Relaxed surfaces of Cd2SnGeAs4 (I-4)

Miller indices refer to the conventional cell with roughly a = 6.1 Å, c = 11.8 Å. A slab's termination, or an adsorbate's site, needn't be the most stable one. Unless it was free, the lattice is the bulk crystal's, which may come from another functional.

A (102) slab (20 As, 10 Cd, 5 Ge and 5 Sn atoms), relaxed in r2SCAN+rVV10 with the first 8 atoms held:
40
Lattice="6.0337 0 0 0 16.7484 0 0 0 22.9675" pbc="T T F"
As 1.41 16.524 11.374
Cd 3.017 1.853 11.479
As 1.593 4.062 11.457
Ge 3.017 6.04 11.479
As 1.607 8.028 11.491
Sn 3.017 10.227 11.479
Cd 3.017 14.414 11.479
As 1.424 12.295 11.593
As 1.354 8.519 6.942
As 1.148 4.088 6.962
As 1.575 12.314 7.034
As 1.208 16.516 7.271
Cd 2.564 2.042 7.722
Cd 2.461 6.229 7.68
Ge 2.586 10.275 7.801
Sn 2.687 14.484 7.889
Sn 0.046 4.042 9.285
Cd 0.076 8.133 9.305
As 4.461 10.274 9.292
Cd 0.085 12.328 9.302
As 4.609 1.85 9.384
As 4.709 14.559 9.437
Ge 6.023 16.634 9.377
As 4.423 6.083 9.461
As 4.462 6.074 13.458
As 4.556 1.816 13.629
Cd 0.049 3.994 13.614
As 4.596 10.264 13.597
As 4.591 14.205 13.589
Sn 6.018 16.372 13.582
Cd 0.155 8.141 13.724
Ge 0.028 12.231 13.656
Ge 2.668 1.771 15.031
Sn 2.575 5.964 15.22
Cd 2.551 14.209 15.229
Cd 2.503 10.119 15.254
As 1.018 12.207 15.828
As 1.455 16.595 15.752
As 1.526 3.67 15.899
As 1.313 7.917 16.146

A (116) slab (24 As, 12 Cd, 6 Ge and 6 Sn atoms), relaxed in r2SCAN+rVV10 with the first 16 atoms held:
48
Lattice="8.533 0 0 0 14.0552 0 0 0 23.6972" pbc="T T F"
Cd 0 6.285 10.715
Sn 4.266 6.285 10.715
Cd 2.133 13.312 10.715
Ge 6.4 13.312 10.715
As 2.123 1.89 11.044
As 6.41 1.655 11.151
As 4.137 8.845 11.219
As 0.129 8.863 11.211
Sn 0 2.399 12.478
Cd 4.266 2.399 12.478
Ge 2.133 9.427 12.478
Cd 6.4 9.427 12.478
As 6.39 12.06 12.807
As 2.143 11.825 12.913
As 4.395 4.977 12.974
As 8.404 4.959 12.982
As 2.049 9.915 7.21
As 0.224 2.953 7.353
Sn 5.204 0.452 7.483
As 4.079 2.747 7.494
As 6.397 9.539 7.492
Ge 5.424 7.431 7.701
Cd 2.618 7.469 7.735
Cd 8.228 0.517 7.816
Cd 6.482 3.172 8.789
Sn 0.062 10.029 8.836
Cd 4.125 10.259 8.837
Ge 2.097 3.077 8.872
As 6.394 5.82 9.275
As 2.131 5.5 9.408
As 4.394 12.851 9.418
As 8.419 12.618 9.498
Ge 6.335 5.399 14.302
Cd 2.136 5.482 14.294
Sn 4.316 12.385 14.294
Cd 8.522 12.497 14.319
As 4.448 0.915 14.727
As 6.197 7.823 14.665
As 2.001 8.197 14.656
As 0.37 1.148 14.841
Ge 2.562 2.104 15.472
Sn 8.223 9.103 15.522
Cd 6.619 2.205 15.666
Cd 4.184 9.192 15.692
As 3.127 4.184 16.48
As 5.601 4.446 16.5
As 7.567 11.34 16.595
As 5.111 11.41 16.652

A (121) slab (16 As, 8 Cd, 4 Ge and 4 Sn atoms), relaxed in r2SCAN+rVV10 with the first 12 atoms held:
32
Lattice="7.2059 0 0 0.3725 11.1623 0 0 0 24.428" pbc="T T F"
As 1.381 6.553 10.293
Cd 6.129 5.623 10.667
As 7.543 10.333 10.888
Cd 5.052 9.616 11.324
As 5.908 3.176 11.669
Ge 3.603 2.446 11.981
As 5.005 7.24 12.447
Sn 2.526 6.439 12.638
As 3.534 0.198 12.922
Cd 1.449 10.431 13.296
As 2.491 3.979 13.516
Cd 7.206 3.261 13.953
As 7.343 9.456 7.247
As 6.464 0.732 7.417
As 5.43 5.467 7.991
Sn 5.279 7.973 8.003
Cd 4.081 0.882 8.472
As 3.619 9.604 9.022
Cd 3.132 5.06 9.073
Ge 1.356 8.841 9.358
As 2.509 2.528 9.759
Sn 7.197 1.544 9.892
As 1.102 7.96 14.205
Ge 6.039 7.094 14.697
As 7.205 0.81 15.083
Sn 4.665 0.153 15.324
Cd 4.129 3.787 15.659
As 6.381 5.017 15.843
Cd 2.97 8.198 15.872
As 5.352 8.83 16.358
Ge 0.978 1.958 16.982
As 3.389 1.663 17.053

A (110) slab (12 As, 6 Cd, 3 Ge and 3 Sn atoms), relaxed in r2SCAN+rVV10 with the first 8 atoms held:
24
Lattice="7.2059 0 0 -2.1536 6.8765 0 0 0 25.1851" pbc="T T F"
As 0.047 2.625 11.456
Cd 0 0 11.585
Sn 2.526 3.438 11.585
As 2.561 6.047 11.715
Ge 3.603 0 13.719
As 3.672 2.437 13.709
Cd -1.077 3.438 13.719
As -0.855 6.083 13.729
As 2.444 6.203 6.844
As -0.161 2.689 7.319
Sn 6.78 0.126 7.784
Cd 2.234 3.779 7.753
Cd 1.597 6.834 9.329
Ge -1.071 3.451 9.437
As -0.923 5.899 9.433
As 3.83 2.627 9.475
As 2.585 6.038 15.693
Sn -0.009 0.038 15.862
As 0.12 2.658 15.983
Cd 2.696 3.403 15.999
Ge 5.719 3.61 17.484
Cd 3.28 0.322 17.553
As -1.211 5.946 18.105
As 3.735 2.785 18.394

A (323) slab (28 As, 14 Cd, 7 Ge and 7 Sn atoms), relaxed in r2SCAN+rVV10 with the first 21 atoms held:
56
Lattice="11.1685 0 0 -4.4088 12.3229 0 0 0 24.8518" pbc="T T F"
As 0.309 6.418 10.615
Cd -0.695 3.965 10.749
As 7.418 7.735 10.802
Cd 6.519 5.287 11.133
As 3.379 8.898 11.319
Ge 2.565 6.608 11.517
As -0.605 10.42 11.798
Sn -1.389 7.93 11.902
As 6.828 11.705 12.151
As 7.177 0.698 12.338
Cd 5.825 9.252 12.286
Cd 1.87 10.574 12.67
As 3.138 1.861 12.855
Ge -2.084 11.895 13.054
As -0.845 3.384 13.334
Sn 9.539 0.894 13.438
As 6.588 4.669 13.687
Cd 5.584 2.216 13.822
As 2.528 5.985 13.874
Cd 1.63 3.537 14.206
As -1.511 7.148 14.391
As -1.929 7.131 7.219
As 1.903 9.478 7.152
Sn 9.353 4.497 7.531
As 5.879 8.834 7.454
Cd 0.416 7.734 8.306
Cd 0.49 11.249 8.403
Cd 4.968 6.697 8.514
As 8.932 0.059 8.67
Ge 8.042 8.664 8.705
As 5.24 1.511 8.764
Sn 3.822 9.878 8.851
As 0.975 2.738 9.033
As -1.892 10.777 9.507
Cd 0.233 0.357 9.715
As 8.049 3.745 9.709
Ge 7.375 1.399 9.96
Sn 3.252 2.487 10.243
As 4.013 5.092 10.273
Ge 8.746 4.836 14.69
Cd 0.995 7.807 14.918
As 5.481 8.789 14.902
Sn 4.948 6.228 14.96
Cd -3.169 8.961 15.246
As 1.879 10.197 15.296
As -2.064 11.301 15.407
As 9.575 0.197 15.981
Cd 0.987 1.038 16.331
As 5.468 1.32 16.363
Ge 4.122 10.227 16.398
Cd 7.941 2.097 16.702
Ge 4.161 3.184 16.874
As 1.83 3.437 16.95
Sn 0.092 11.237 16.995
As 8.032 4.676 17.107
As 5.579 5.151 17.332

A (233) slab (28 As, 14 Cd, 7 Ge and 7 Sn atoms), relaxed in r2SCAN+rVV10 with the first 22 atoms held:
56
Lattice="11.1685 0 0 4.4088 12.3229 0 0 0 24.9294" pbc="T T F"
Cd 5.344 4.82 10.646
As 8.415 8.578 10.598
As 4.333 7.269 10.798
Cd 1.389 3.499 11.03
As 11.758 6 11.13
Ge 8.604 2.177 11.414
As 7.797 4.47 11.595
Sn 4.649 0.855 11.798
As 3.766 3.291 12.134
Cd 5.104 11.857 12.182
As 10.852 1.983 12.334
Cd 12.318 10.535 12.566
As 7.109 0.714 12.666
Ge 8.363 9.213 12.95
As 7.557 11.506 13.131
Sn 4.409 7.891 13.334
Cd 11.623 6.57 13.718
As 14.694 10.327 13.67
As 10.612 9.019 13.87
Cd 7.669 5.248 14.102
As 6.869 7.75 14.202
Ge 3.714 3.926 14.486
As 10.229 6 7.608
As 12.632 6.663 7.58
Sn 3.012 4.527 7.906
As 5.519 4.773 7.904
Ge 2.455 0.263 8.057
Cd 10.28 3.435 8.192
Sn 14.034 11.481 8.269
Cd 6.114 2.332 8.503
As 1.568 2.529 8.509
As 8.618 1.588 9.037
As 4.639 0.282 9.234
Cd 10.165 10.26 9.608
As 5.231 11.512 9.562
Ge 13.172 7.504 9.887
Cd 5.942 9.089 9.913
As 12.672 9.893 10.003
Sn 9.387 6.127 10.163
As 2.892 6.251 14.653
Sn 10.77 2.678 14.911
Cd 6.703 1.637 15.114
As 10.04 5.2 15.286
As 8.87 12.097 15.313
As 5.833 4.021 15.639
As 1.996 2.931 15.996
Ge 14.34 11.151 15.993
As 9.129 1.113 16.233
Sn 10.159 9.873 16.244
Cd 2.087 0.32 16.364
Cd 13.383 7.882 16.491
Cd 6.578 9.053 16.523
Ge 8.734 5.826 17.234
As 12.576 10.096 17.419
As 5.026 10.863 17.528
As 8.8 8.194 17.758

A (101) slab (24 As, 12 Cd, 6 Ge and 6 Sn atoms), relaxed in r2SCAN+rVV10 with the first 22 atoms held:
48
Lattice="7.2059 0 0 -2.1536 10.9589 0 0 0 30.4428" pbc="T T F"
Cd 4.68 1.165 11.98
Cd 0 6.644 11.98
As 3.534 3.462 12.544
As -1.146 8.941 12.544
Cd 1.077 2.826 13.318
Cd 3.603 8.305 13.318
As -0.047 5.097 14.104
As 2.479 10.577 14.104
Sn 4.68 4.487 14.657
Sn 0 9.966 14.657
As 0.855 1.159 15.371
As 3.381 6.638 15.371
Ge 5.757 0.668 15.995
Ge 1.077 6.148 15.995
As 4.644 2.749 16.607
As -0.035 8.229 16.607
Cd 2.154 2.329 17.334
Cd 4.68 7.809 17.334
As 1.008 4.626 17.899
As 3.534 10.106 17.899
Cd 5.757 3.99 18.672
Cd 1.077 9.47 18.672
As 6.447 1.101 7.527
Cd 4.047 1.816 8.52
As 2.592 4.03 8.53
Cd -0.831 7.7 8.609
As 4.623 9.864 8.742
Sn 2.072 8.586 9.081
Sn 0.195 3.056 9.182
As 5.973 5.35 9.885
As 1.124 10.826 10.122
Ge 3.586 4.964 10.571
Ge -1.204 10.573 10.738
As 2.554 7.085 11.216
As -0.065 1.683 11.364
As 2.008 0.777 19.342
As 4.823 6.346 19.532
Sn 6.817 0.115 20.02
Sn 2.353 5.616 19.989
As 5.221 2.134 20.698
As 1.022 7.75 20.716
Ge 2.822 1.668 21.411
Ge -1.222 7.075 21.683
Cd -0.189 3.429 21.933
As 2.285 3.98 22.127
As 5.144 9.545 22.134
Cd 2.099 9.523 22.355
As -0.104 10.953 23.136

A (103) slab (32 As, 16 Cd, 8 Ge and 8 Sn atoms), relaxed in r2SCAN+rVV10 with the first 24 atoms held:
64
Lattice="6.0337 0 0 0 21.5067 0 0 0 27.4133" pbc="T T F"
As 4.441 5.142 11.379
As 1.424 15.895 11.379
Cd 0 7.243 11.679
Cd 3.017 17.996 11.679
As 4.427 9.333 11.986
As 1.41 20.086 11.986
Cd 3.017 0.597 12.494
Cd 0 11.35 12.494
As 1.593 2.768 12.902
As 4.61 13.521 12.902
Ge 3.017 4.704 13.308
Ge 0 15.457 13.308
As 1.607 6.652 13.707
As 4.623 17.405 13.707
Sn 3.017 8.811 14.123
Sn 0 19.564 14.123
As 4.441 0.063 14.637
As 1.424 10.817 14.637
Cd 0 2.165 14.937
Cd 3.017 12.918 14.937
As 4.427 4.254 15.245
As 1.41 15.008 15.245
Cd 0 6.272 15.752
Cd 3.017 17.025 15.752
As 5.274 5.437 7.471
As 1.087 20.802 7.929
As 4.312 9.96 7.961
Sn 5.781 7.824 8.315
As 0.98 3.926 8.353
As 4.146 14.307 8.446
Sn 2.221 18.394 8.375
Cd 5.598 12.143 8.826
Cd 2.925 0.72 8.885
Cd 3.079 5.372 9.096
Cd 5.649 16.104 9.504
As 4.567 18.582 9.518
As 1.832 7.681 9.775
Ge 3.03 9.774 10.034
Ge 5.98 20.525 10.069
As 1.617 11.719 10.428
As 4.765 1.071 10.585
Sn 0.151 3.326 10.774
Sn 3.079 13.89 10.774
As 1.567 19.177 16.114
As 4.631 8.49 16.188
Ge 3.052 21.008 16.572
Ge 0.057 10.438 16.664
As 1.594 1.457 16.94
As 4.619 12.385 16.996
Sn 2.949 3.69 17.382
Sn 0.053 14.496 17.412
As 4.811 16.731 17.706
Cd 2.635 8.278 17.893
As 1.49 5.797 17.974
Cd 0.123 18.994 18.311
Cd 2.573 12.218 18.639
Cd 5.676 1.385 18.675
As 1.039 10.09 18.839
As 4 20.448 18.782
Ge 5.323 5.689 18.905
Ge 2.883 16.628 19.022
As 4.436 3.474 19.519
As 1.627 14.598 19.536
As 2.375 18.847 19.857

A (211) slab (16 As, 8 Cd, 4 Ge and 4 Sn atoms), relaxed in r2SCAN+rVV10 with the first 13 atoms held:
32
Lattice="7.2059 0 0 -0.3725 11.1623 0 0 0 24.5307" pbc="T T F"
As 4.354 10.234 10.248
Cd 5.757 5.539 10.475
As 3.299 6.461 10.867
Cd 4.68 1.546 11.133
As 2.189 2.362 11.33
Ge 3.23 8.716 11.79
As 0.926 9.453 12.084
Sn 2.154 4.724 12.447
As 6.88 5.426 12.877
Cd 1.077 0.731 13.104
As 5.825 1.653 13.496
Cd 6.833 7.901 13.761
As 4.343 8.716 13.959
Sn 4.79 4.226 7.323
As 2.165 3.84 7.479
As 0.654 0.269 8.026
As 6.549 7.184 8.485
Cd 2.609 10.651 8.498
Cd 1.624 6.057 8.797
Ge 1.037 2.476 9.148
As 5.889 3.08 9.426
Sn 6.839 9.422 9.724
Ge 5.766 3.815 14.542
As 3.422 4.813 14.791
Sn 4.405 11.103 15.056
Cd 2.564 7.374 15.344
As 2.384 0.785 15.479
Cd 1.705 3.276 15.981
As 0.318 8.101 16.446
Ge 0.471 10.431 16.355
As 6.481 3.126 16.877
As 6.197 0.645 17.21

A (323) slab (28 As, 14 Cd, 7 Ge and 7 Sn atoms), relaxed in r2SCAN+rVV10 with the first 20 atoms held:
56
Lattice="11.1685 0 0 -4.4088 12.3229 0 0 0 24.8829" pbc="T T F"
As 2.528 5.985 10.449
Cd 1.63 3.537 10.781
As -1.511 7.148 10.966
Ge 8.844 4.859 11.165
As 5.674 8.67 11.445
Sn 4.89 6.181 11.549
As 1.938 9.956 11.798
Cd 0.935 7.503 11.933
As -2.121 11.272 11.985
Cd -3.019 8.824 12.317
As 9.417 0.112 12.502
Ge 4.195 10.146 12.701
As 5.434 1.634 12.981
Sn 0.24 11.468 13.085
As 1.698 2.919 13.334
Cd 0.695 0.466 13.469
As 8.807 4.236 13.521
Cd 7.909 1.788 13.853
As 4.768 5.399 14.038
Ge 3.954 3.11 14.237
As 7.552 8.056 7.049
As 0.469 6.985 7.062
As 3.585 9.169 7.743
Cd -0.243 4.834 8.186
As -0.604 10.678 8.319
Cd 6.911 6.089 8.409
Ge 2.357 7.397 8.503
Sn -1.452 8.236 8.501
As -4.242 11.893 8.516
As 7.234 0.804 8.565
Cd 6.048 9.4 8.85
Cd 1.921 10.748 9.198
As 3.09 1.994 9.258
Ge -2.073 12.08 9.658
Sn 9.414 0.678 9.896
As -0.906 3.249 10.04
Cd 5.534 1.874 10.249
As 6.533 4.496 10.343
Sn -0.012 4.496 14.602
As 0.532 7.044 14.564
Cd 7.288 5.868 14.947
Cd 3.058 7.131 14.909
As 8.066 8.383 14.942
As 4.363 9.402 15.035
As -0.152 10.674 15.612
Cd 2.367 10.71 15.873
Ge -0.952 8.328 16.144
As -3.855 12.253 16.133
Cd 3.115 0.557 16.454
As 7.827 0.798 16.485
Ge 10.056 1.511 16.648
As 3.941 3.021 16.71
Sn 6.481 9.652 16.673
Sn 6.553 2.974 16.902
As -0.793 3.834 17.161
As 8.168 4.863 17.423

A (100) slab (16 As, 8 Cd, 4 Ge and 4 Sn atoms), relaxed in r2SCAN+rVV10:
32
Lattice="6.0337 0 0 0 11.6141 0 0 0 26.2789" pbc="T T F"
As 4.17 3.431 7.1
As 2.212 1.877 7.237
Sn 3.544 11.511 8.574
Ge 0.061 2.735 8.668
Cd 3.394 5.282 8.746
Cd 5.544 9.468 9.068
As 1.252 4.448 9.97
As 4.347 7.339 10.119
As 1.733 10.32 10.15
As 4.772 1.466 10.264
Cd 2.963 2.987 11.428
Ge 2.917 8.738 11.572
Sn 5.949 5.902 11.664
Cd 0.121 11.562 11.845
As 1.486 7.442 13.033
As 4.432 10.023 13.083
As 1.531 1.635 13.246
As 4.619 4.216 13.196
Cd 2.896 5.755 14.434
Sn 3.102 0.095 14.615
Ge 0.1 2.931 14.707
Cd 0.053 8.794 14.851
As 4.278 7.273 16.015
As 1.284 4.513 16.129
As 4.704 1.532 16.16
As 1.765 10.255 16.309
Cd 3.507 3.661 17.211
Cd 5.656 11.089 17.533
Ge 2.956 8.542 17.611
Sn 5.506 5.704 17.705
As 0.805 7.684 19.042
As 4.881 9.238 19.179

A (305) slab (56 As, 28 Cd, 14 Ge and 14 Sn atoms), relaxed in r2SCAN+rVV10 with the first 42 atoms held:
112
Lattice="12.0674 0 0 -3.0169 23.0441 0 0 0 25.0233" pbc="T T F"
Cd 0 8.56 10.611
Cd 6.034 8.56 10.611
As 4.441 6.459 10.918
As 10.475 6.459 10.918
Sn 0 4.39 10.991
Sn 6.034 4.39 10.991
As 4.623 2.201 11.203
As 10.657 2.201 11.203
Ge 0 0.22 11.371
Ge 6.034 0.22 11.371
As 1.593 21.292 11.529
As 7.626 21.292 11.529
As 1.41 17.016 11.836
As 7.444 17.016 11.836
Cd 3.017 19.095 11.751
Cd 9.051 19.095 11.751
Cd 3.017 14.925 12.132
Cd 9.051 14.925 12.132
As 1.424 12.824 12.438
As 7.458 12.824 12.438
Sn 3.017 10.755 12.512
Sn 9.051 10.755 12.512
As 1.607 8.566 12.723
As 7.64 8.566 12.723
Ge 3.017 6.585 12.892
Ge 9.051 6.585 12.892
As 1.593 4.613 13.05
As 7.626 4.613 13.05
Cd 3.017 2.415 13.272
Cd 9.051 2.415 13.272
As 1.41 0.337 13.356
As 7.444 0.337 13.356
Cd 0 21.29 13.652
Cd 6.034 21.29 13.652
Sn 0 17.12 14.032
Sn 6.034 17.12 14.032
As -1.593 19.189 13.959
As 4.441 19.189 13.959
As -1.41 14.931 14.244
As 4.623 14.931 14.244
Ge 0 12.95 14.412
Ge 6.034 12.95 14.412
As 7.086 20.808 7.046
As 7.262 16.608 7.733
As 1.255 16.851 7.693
As 2.324 21.717 7.7
As 7.61 12.438 7.883
As 1.557 12.57 7.863
Cd 8.857 22.305 7.92
Cd 8.61 18.864 8.038
Cd 2.672 19.076 8.066
As 7.355 8.65 8.213
As 1.286 8.772 8.194
Sn 8.775 14.656 8.516
Sn 2.719 14.813 8.459
As 7.065 4.294 8.601
As 1.048 4.431 8.613
Ge 2.544 10.598 8.835
Ge 8.605 10.482 8.856
As 4.073 22.896 9.125
Cd 8.469 6.456 9.168
Cd 2.417 6.606 9.184
As 1.556 0.272 9.422
Sn 6.005 21.046 9.429
Sn 0.257 21.27 9.37
Cd 8.716 2.557 9.468
Cd 2.76 2.743 9.46
As -1.319 19.084 9.595
As 4.671 18.837 9.716
Ge 6.068 16.902 9.843
Ge 0.038 17.057 9.813
Cd 0.106 12.744 10.149
As 4.694 14.893 10.06
As -1.299 14.989 10.062
Cd 6.143 12.681 10.152
As 4.426 10.679 10.307
As 10.485 10.693 10.32
As 4.608 10.965 14.59
As 10.623 10.981 14.601
As 4.457 6.776 14.852
As 10.473 6.814 14.872
Cd 0.157 8.893 14.945
Cd 6.195 8.863 14.942
Cd 6.039 4.689 15.201
Cd 0.074 4.799 15.215
As 10.646 2.641 15.372
Ge 8.622 19.307 15.425
Sn 11.903 0.336 15.473
As 4.535 2.501 15.455
Sn 6.056 0.298 15.601
As 1.766 21.052 15.659
Cd 8.596 15.016 15.854
Cd 2.501 15.094 15.869
As 7.404 21.28 16.042
Cd 2.511 10.999 16.241
As 7.448 17.403 16.233
As 1.436 17.472 16.18
Ge 3.331 19.076 16.237
Cd 8.517 10.977 16.263
Sn 8.568 6.799 16.625
Sn 2.588 6.883 16.629
As 1.002 13.09 16.578
As 7.018 13.095 16.595
Ge 8.682 2.595 16.681
Ge 2.612 2.712 16.803
Cd 0.037 22.202 17.057
As 8.016 0.438 17.274
As 1.322 8.901 17.371
As 7.342 8.853 17.372
As 7.537 4.546 17.464
As 1.519 4.686 17.534
As 1.303 0.886 17.674
